Relaxed structures: P63/mmc PtSn(10-11) on P-3m1 HfTe2(0001)

5 cells of PtSn(10-11) on 10 of HfTe2(0001), with [2-1-1-3] along [1-100]; the film is strained by +2.1% and −1.1% in the plane and −0.3% along its normal. The learned potential PET-MAD placed the film on the substrate, for up to three pairs of terminations. DFT then relaxed up to 6 Å on each side of the interface, with the rest of the substrate held and the rest of the film rigid, and the same atoms of each slab alone.

The interface (20 Hf, 40 Pt, 40 Sn and 40 Te atoms), relaxed in r2SCAN+rVV10:
140
Lattice="0 6.8659 0 -19.8203 0 0 0 0 35.84" pbc="T T F"
Te -17.841 1.141 6.555
Te -13.877 1.141 6.555
Te -9.913 1.141 6.555
Te -5.949 1.141 6.555
Te -1.985 1.141 6.555
Te -15.859 4.574 6.555
Te -11.895 4.574 6.555
Te -7.931 4.574 6.555
Te -3.967 4.574 6.555
Te -0.003 4.574 6.555
Hf -17.842 3.424 8.309
Hf -13.878 3.424 8.309
Hf -9.914 3.424 8.309
Hf -5.95 3.424 8.309
Hf -1.986 3.424 8.309
Hf -15.86 6.857 8.309
Hf -11.896 6.857 8.309
Hf -7.932 6.857 8.309
Hf -3.968 6.857 8.309
Hf -0.004 6.857 8.309
Te -15.86 2.288 10.056
Te -11.896 2.288 10.056
Te -7.932 2.288 10.056
Te -3.968 2.288 10.056
Te -0.004 2.288 10.056
Te -17.842 5.721 10.056
Te -13.878 5.721 10.056
Te -9.914 5.721 10.056
Te -5.95 5.721 10.056
Te -1.986 5.721 10.056
Te -5.912 1.134 13.207
Te -9.935 1.158 13.247
Te -13.938 1.116 13.272
Te -11.897 4.54 13.272
Te -7.942 4.584 13.268
Te -3.875 4.588 13.332
Te -1.852 1.232 13.433
Te -15.912 4.519 13.393
Te -17.785 1.218 13.471
Te -19.73 4.589 13.534
Hf -7.93 0.045 14.943
Hf -11.955 6.825 14.943
Hf -3.937 0.071 14.983
Hf -13.863 3.38 15.021
Hf -9.896 3.395 15
Hf -5.916 3.389 14.951
Hf -15.822 6.771 15.109
Hf -19.705 0.04 15.187
Hf -1.976 3.51 15.238
Hf -17.79 3.444 15.321
Te -5.966 5.693 16.635
Te -11.872 2.188 16.746
Te -9.892 5.757 16.727
Te -7.932 2.281 16.752
Te -4.048 2.282 16.83
Te -13.787 5.621 16.787
Te -2.005 5.895 16.813
Te -15.678 2.146 16.953
Te -0.008 2.295 17.046
Te -17.723 5.783 17.041
Pt -17.729 3.313 18.576
Pt -9.676 0.386 18.927
Pt -13.702 2.003 18.859
Pt -1.705 4.446 18.963
Pt -5.705 5.828 19.177
Sn -18.242 1.054 20.037
Sn -14.287 6.527 19.988
Sn -2.406 2.224 20.132
Sn -6.403 3.505 20.068
Sn -10.371 5.013 20.153
Pt -16.832 5.479 20.157
Pt -4.934 1.257 20.336
Pt -9.001 2.634 20.298
Pt -12.933 4.165 20.294
Pt -0.918 6.793 20.292
Sn -11.548 1.729 20.431
Sn -15.494 3.167 20.436
Sn -7.519 0.342 20.505
Sn -19.347 4.438 20.469
Sn -3.436 5.784 20.503
Pt -16.127 0.773 21.691
Pt -8.162 4.822 21.722
Pt -0.232 2.099 21.789
Pt -4.231 3.46 21.781
Pt -12.169 6.282 21.759
Sn -16.812 5.314 22.927
Sn -4.943 1.136 23.014
Sn -8.907 2.536 23.008
Sn -12.874 3.94 22.985
Sn -0.967 6.633 22.995
Pt -7.507 0.177 23.219
Pt -11.473 1.603 23.189
Pt -15.416 2.954 23.185
Pt -19.324 4.306 23.201
Pt -3.488 5.657 23.222
Sn -14.013 0.595 23.418
Sn -17.915 1.944 23.437
Sn -2.058 3.312 23.434
Sn -6.046 4.697 23.428
Sn -10.03 6.077 23.419
Pt -2.794 0.982 24.686
Pt -6.758 2.355 24.686
Pt -10.722 3.728 24.686
Pt -14.686 5.101 24.686
Pt -18.65 6.475 24.686
Sn -7.452 0.043 25.956
Sn -11.416 1.416 25.956
Sn -15.381 2.789 25.956
Sn -19.345 4.162 25.956
Sn -3.488 5.535 25.956
Pt -13.96 0.425 26.142
Pt -17.924 1.799 26.142
Pt -2.068 3.172 26.142
Pt -6.032 4.545 26.142
Pt -9.996 5.918 26.142
Sn -0.652 0.788 26.385
Sn -4.616 2.162 26.385
Sn -8.58 3.535 26.385
Sn -12.544 4.908 26.385
Sn -16.508 6.281 26.385
Pt -9.3 1.175 27.716
Pt -13.264 2.548 27.716
Pt -17.228 3.921 27.716
Pt -1.372 5.294 27.716
Pt -5.336 6.667 27.716
Sn -13.948 0.237 28.921
Sn -17.913 1.61 28.921
Sn -2.056 2.983 28.921
Sn -6.02 4.357 28.921
Sn -9.984 5.73 28.921
Pt -0.594 0.769 29.031
Pt -4.558 2.142 29.031
Pt -8.522 3.515 29.031
Pt -12.486 4.888 29.031
Pt -16.451 6.261 29.031
Sn -7.095 1.162 29.31
Sn -11.059 2.535 29.31
Sn -15.023 3.909 29.31
Sn -18.987 5.282 29.31
Sn -3.131 6.655 29.31

The strained slab of P63/mmc PtSn(10-11) alone (40 Pt and 40 Sn atoms), relaxed in r2SCAN+rVV10:
80
Lattice="0 6.8659 0 -19.8203 0 0 0 0 24" pbc="T T F"
Pt -9.679 0.4 6.902
Pt -13.643 1.773 6.902
Pt -17.607 3.146 6.902
Pt -1.751 4.519 6.902
Pt -5.715 5.892 6.902
Sn -18.287 0.847 7.794
Sn -2.431 2.22 7.794
Sn -6.395 3.593 7.794
Sn -10.359 4.966 7.794
Sn -14.323 6.339 7.794
Pt -4.96 1.321 8.125
Pt -8.924 2.694 8.125
Pt -12.888 4.067 8.125
Pt -16.852 5.44 8.125
Pt -0.996 6.813 8.125
Sn -7.492 0.334 8.293
Sn -11.456 1.707 8.293
Sn -15.42 3.08 8.293
Sn -19.384 4.453 8.293
Sn -3.528 5.826 8.293
Pt -16.106 0.732 9.575
Pt -0.25 2.106 9.575
Pt -4.214 3.479 9.575
Pt -8.178 4.852 9.575
Pt -12.142 6.225 9.575
Sn -4.924 1.175 10.817
Sn -8.888 2.548 10.817
Sn -12.852 3.921 10.817
Sn -16.816 5.294 10.817
Sn -0.96 6.667 10.817
Pt -7.464 0.202 11.015
Pt -11.428 1.575 11.015
Pt -15.392 2.948 11.015
Pt -19.356 4.321 11.015
Pt -3.5 5.694 11.015
Sn -13.96 0.585 11.226
Sn -17.925 1.958 11.226
Sn -2.068 3.331 11.226
Sn -6.032 4.704 11.226
Sn -9.996 6.077 11.226
Pt -2.779 1.002 12.499
Pt -6.744 2.375 12.499
Pt -10.708 3.748 12.499
Pt -14.672 5.121 12.499
Pt -18.636 6.494 12.499
Sn -7.438 0.063 13.769
Sn -11.402 1.436 13.769
Sn -15.366 2.809 13.769
Sn -19.33 4.182 13.769
Sn -3.474 5.555 13.769
Pt -13.946 0.445 13.955
Pt -17.91 1.818 13.955
Pt -2.054 3.192 13.955
Pt -6.018 4.565 13.955
Pt -9.982 5.938 13.955
Sn -0.637 0.808 14.198
Sn -4.601 2.181 14.198
Sn -8.565 3.555 14.198
Sn -12.529 4.928 14.198
Sn -16.494 6.301 14.198
Pt -9.285 1.194 15.528
Pt -13.249 2.568 15.528
Pt -17.213 3.941 15.528
Pt -1.357 5.314 15.528
Pt -5.321 6.687 15.528
Sn -13.934 0.257 16.734
Sn -17.898 1.63 16.734
Sn -2.042 3.003 16.734
Sn -6.006 4.376 16.734
Sn -9.97 5.75 16.734
Pt -0.58 0.788 16.844
Pt -4.544 2.162 16.844
Pt -8.508 3.535 16.844
Pt -12.472 4.908 16.844
Pt -16.436 6.281 16.844
Sn -7.08 1.182 17.123
Sn -11.044 2.555 17.123
Sn -15.009 3.929 17.123
Sn -18.973 5.302 17.123
Sn -3.116 6.675 17.123

The interface (20 Hf, 40 Pt, 40 Sn and 40 Te atoms), relaxed in r2SCAN+rVV10:
140
Lattice="0 6.8659 0 -19.8203 0 0 0 0 38.4" pbc="T T F"
Te -17.841 1.141 7.58
Te -13.877 1.141 7.58
Te -9.913 1.141 7.58
Te -5.949 1.141 7.58
Te -1.985 1.141 7.58
Te -15.859 4.574 7.58
Te -11.895 4.574 7.58
Te -7.931 4.574 7.58
Te -3.967 4.574 7.58
Te -0.003 4.574 7.58
Hf -17.842 3.424 9.334
Hf -13.878 3.424 9.334
Hf -9.914 3.424 9.334
Hf -5.95 3.424 9.334
Hf -1.986 3.424 9.334
Hf -15.86 6.857 9.334
Hf -11.896 6.857 9.334
Hf -7.932 6.857 9.334
Hf -3.968 6.857 9.334
Hf -0.004 6.857 9.334
Te -15.86 2.288 11.081
Te -11.896 2.288 11.081
Te -7.932 2.288 11.081
Te -3.968 2.288 11.081
Te -0.004 2.288 11.081
Te -17.842 5.721 11.081
Te -13.878 5.721 11.081
Te -9.914 5.721 11.081
Te -5.95 5.721 11.081
Te -1.986 5.721 11.081
Te -9.935 1.161 14.233
Te -11.938 4.603 14.205
Te -13.92 1.175 14.258
Te -15.931 4.596 14.316
Te -7.889 4.569 14.282
Te -5.955 1.168 14.364
Te -1.998 1.107 14.52
Te -17.936 1.151 14.473
Te -3.953 4.555 14.459
Te -0.031 4.624 14.536
Hf -9.961 3.46 15.926
Hf -11.928 6.855 15.941
Hf -15.83 0.022 16.038
Hf -13.899 3.466 15.975
Hf -8.008 6.837 15.986
Hf -5.987 3.433 16.126
Hf -17.802 3.444 16.16
Hf -1.984 3.386 16.212
Hf -4.07 6.842 16.163
Hf -0.024 0.028 16.32
Te -11.887 2.298 17.68
Te -9.999 5.703 17.708
Te -8.046 2.284 17.754
Te -13.852 5.713 17.768
Te -4.052 2.241 17.932
Te -15.717 2.258 17.86
Te -17.704 5.726 17.899
Te -6.159 5.747 17.884
Te -19.756 2.364 18.032
Te -2.154 5.634 17.974
Pt -15.024 2.119 20.642
Sn -12.41 2.997 20.639
Sn -16.392 4.512 20.623
Sn -4.408 0.434 20.651
Sn -8.47 1.577 20.657
Pt -3.011 4.945 20.731
Sn -0.392 5.93 20.657
Pt -6.895 6.175 20.661
Pt -18.972 3.457 20.796
Pt -10.992 0.654 20.898
Sn -13.53 6.732 20.945
Sn -5.456 3.962 21.047
Sn -9.458 5.325 20.958
Sn -17.511 1.216 21.082
Sn -1.684 2.683 21.087
Pt -6.252 1.648 22.148
Pt -10.18 3.032 22.146
Pt -2.233 0.297 22.193
Pt -14.172 4.373 22.154
Pt -18.106 5.687 22.293
Sn -14.913 2.008 23.395
Sn -6.978 6.143 23.417
Sn -10.938 0.684 23.531
Sn -18.888 3.372 23.499
Sn -3.014 4.81 23.463
Pt -9.523 5.145 23.745
Pt -13.482 6.494 23.727
Pt -17.448 0.997 23.775
Pt -1.619 2.398 23.786
Pt -5.564 3.755 23.761
Sn -4.145 1.394 23.948
Sn -8.099 2.778 23.936
Sn -12.049 4.14 23.932
Sn -0.169 0.029 23.974
Sn -15.979 5.499 23.973
Pt -8.805 0.436 25.205
Pt -12.799 1.81 25.198
Pt -16.726 3.173 25.195
Pt -0.894 4.557 25.219
Pt -4.857 5.928 25.198
Sn -17.447 0.849 26.478
Sn -1.591 2.223 26.478
Sn -5.555 3.596 26.478
Sn -9.519 4.969 26.478
Sn -13.483 6.342 26.478
Pt -4.131 1.237 26.683
Pt -8.095 2.61 26.683
Pt -12.059 3.983 26.683
Pt -16.023 5.356 26.683
Pt -0.167 6.729 26.683
Sn -6.671 0.254 26.903
Sn -10.635 1.627 26.903
Sn -14.599 3 26.903
Sn -18.563 4.373 26.903
Sn -2.707 5.746 26.903
Pt -15.3 0.676 28.152
Pt -19.264 2.05 28.152
Pt -3.408 3.423 28.152
Pt -7.372 4.796 28.152
Pt -11.336 6.169 28.152
Sn -4.117 1.092 29.425
Sn -8.081 2.465 29.425
Sn -12.045 3.839 29.425
Sn -16.009 5.212 29.425
Sn -0.153 6.585 29.425
Pt -6.657 0.115 29.595
Pt -10.621 1.488 29.595
Pt -14.585 2.861 29.595
Pt -18.549 4.235 29.595
Pt -2.693 5.608 29.595
Sn -13.137 0.59 29.962
Sn -17.102 1.964 29.962
Sn -1.245 3.337 29.962
Sn -5.209 4.71 29.962
Sn -9.173 6.083 29.962
Pt -1.927 1.031 30.833
Pt -5.891 2.404 30.833
Pt -9.856 3.777 30.833
Pt -13.82 5.151 30.833
Pt -17.784 6.524 30.833

The strained slab of P63/mmc PtSn(10-11) alone (40 Pt and 40 Sn atoms), relaxed in r2SCAN+rVV10:
80
Lattice="0 6.8659 0 -19.8203 0 0 0 0 24" pbc="T T F"
Sn -4.484 0.301 6.861
Sn -8.447 1.675 6.861
Sn -12.412 3.049 6.859
Sn -16.376 4.421 6.862
Sn -0.519 5.795 6.86
Pt -10.996 0.705 7.179
Pt -14.961 2.078 7.179
Pt -18.924 3.451 7.178
Pt -3.068 4.824 7.179
Pt -7.032 6.197 7.179
Sn -17.478 1.221 7.261
Sn -1.621 2.594 7.261
Sn -5.585 3.967 7.261
Sn -9.55 5.341 7.262
Sn -13.514 6.714 7.261
Pt -2.287 0.266 8.488
Pt -6.251 1.639 8.489
Pt -10.215 3.012 8.489
Pt -14.18 4.385 8.489
Pt -18.144 5.759 8.489
Sn -10.936 0.675 9.816
Sn -14.9 2.048 9.816
Sn -18.864 3.421 9.815
Sn -3.007 4.794 9.815
Sn -6.971 6.168 9.816
Pt -17.444 1.032 10.028
Pt -1.588 2.405 10.028
Pt -5.552 3.778 10.029
Pt -9.516 5.151 10.029
Pt -13.48 6.524 10.028
Sn -0.166 0.043 10.222
Sn -4.13 1.417 10.222
Sn -8.094 2.79 10.223
Sn -12.058 4.163 10.222
Sn -16.022 5.537 10.223
Pt -8.805 0.462 11.515
Pt -12.769 1.835 11.514
Pt -16.733 3.208 11.514
Pt -0.877 4.581 11.515
Pt -4.841 5.955 11.515
Sn -17.433 0.888 12.766
Sn -1.577 2.261 12.766
Sn -5.541 3.634 12.766
Sn -9.505 5.008 12.766
Sn -13.469 6.381 12.766
Pt -4.118 1.275 12.971
Pt -8.082 2.648 12.971
Pt -12.046 4.022 12.971
Pt -16.01 5.395 12.971
Pt -0.154 6.768 12.971
Sn -6.658 0.292 13.191
Sn -10.622 1.665 13.191
Sn -14.586 3.038 13.191
Sn -18.55 4.412 13.191
Sn -2.694 5.785 13.191
Pt -15.287 0.715 14.44
Pt -19.251 2.088 14.44
Pt -3.395 3.461 14.44
Pt -7.359 4.834 14.44
Pt -11.323 6.208 14.44
Sn -4.104 1.131 15.713
Sn -8.068 2.504 15.713
Sn -12.032 3.877 15.713
Sn -15.996 5.25 15.713
Sn -0.14 6.623 15.713
Pt -6.644 0.154 15.883
Pt -10.607 1.527 15.883
Pt -14.572 2.9 15.883
Pt -18.536 4.273 15.883
Pt -2.679 5.646 15.883
Sn -13.124 0.629 16.25
Sn -17.088 2.002 16.25
Sn -1.232 3.375 16.25
Sn -5.196 4.748 16.25
Sn -9.16 6.122 16.25
Pt -1.914 1.069 17.121
Pt -5.878 2.443 17.121
Pt -9.842 3.816 17.121
Pt -13.806 5.189 17.121
Pt -17.77 6.562 17.121
